Relaxed crystal structures

BaHo2PdO5 (P4/mbm), relaxed in r2SCANh:
{"group": "P4/mbm", "cell": {"a": 6.467, "c": 5.83}, "sites": [["Ba", "2a", 0, 0, 0], ["Ho", "4h", 0.1732, 0.6732, 0.5], ["Pd", "2d", 0, 0.5, 0], ["O", "2b", 0, 0, 0.5], ["O", "8k", 0.3591, 0.8591, 0.2598]]}

Ba2PdO3 (Immm), relaxed in r2SCANh:
{"group": "Immm", "cell": {"a": 3.84, "b": 4.089, "c": 13.296}, "sites": [["Ba", "4i", 0, 0, 0.3545], ["Pd", "2a", 0, 0, 0], ["O", "4i", 0, 0, 0.1541], ["O", "2d", 0, 0.5, 0]]}

Ba4As2O (I4/mmm), relaxed in r2SCANh:
{"group": "I4/mmm", "cell": {"a": 5.152, "c": 17.329}, "sites": [["Ba", "4c", 0, 0.5, 0], ["Ba", "4e", 0, 0, 0.3248], ["As", "4e", 0, 0, 0.1361], ["O", "2b", 0, 0, 0.5]]}

Ba4As2O (Cmce), relaxed in r2SCANh:
{"group": "Cmce", "cell": {"a": 7.253, "b": 17.167, "c": 7.421}, "sites": [["Ba", "8e", 0.25, 0.012, 0.25], ["Ba", "8f", 0, 0.1751, 0.9586], ["As", "8f", 0, 0.1358, 0.5144], ["O", "4a", 0, 0, 0]]}

Ba4As2O (Aem2), relaxed in r2SCANh:
{"group": "Aem2", "cell": {"a": 7.353, "b": 7.238, "c": 17.393}, "sites": [["Ba", "4a", 0, 0, 0], ["Ba", "4b", 0.5, 0, 0.0195], ["Ba", "4c", 0.214, 0.25, 0.1913], ["Ba", "4c", 0.2852, 0.25, 0.838], ["As", "4c", 0.2366, 0.25, 0.6455], ["As", "4c", 0.2588, 0.25, 0.3746], ["O", "4c", 0.2544, 0.25, 0.9938]]}

BaPdO2 (Cmcm), relaxed in r2SCANh:
{"group": "Cmcm", "cell": {"a": 5.863, "b": 9.059, "c": 5.286}, "sites": [["Ba", "4c", 0, 0.3472, 0.25], ["Pd", "4a", 0, 0, 0], ["O", "8g", 0.2292, 0.0851, 0.25]]}

La2Pd2O5 (P42/m), relaxed in r2SCANh:
{"group": "P4_2/m", "cell": {"a": 6.698, "c": 5.613}, "sites": [["La", "4j", 0.2635, 0.1074, 0], ["Pd", "4j", 0.3095, 0.5947, 0], ["O", "2e", 0, 0, 0.25], ["O", "8k", 0.2027, 0.4052, 0.2578]]}

BaZnO2 (Pnma), relaxed in r2SCANh:
{"group": "Pnma", "cell": {"a": 6.105, "b": 3.461, "c": 11.94}, "sites": [["Ba", "4c", 0.8964, 0.25, 0.6509], ["Zn", "4c", 0.57, 0.25, 0.4113], ["O", "4c", 0.302, 0.25, 0.5334], ["O", "4c", 0.3997, 0.25, 0.2777]]}
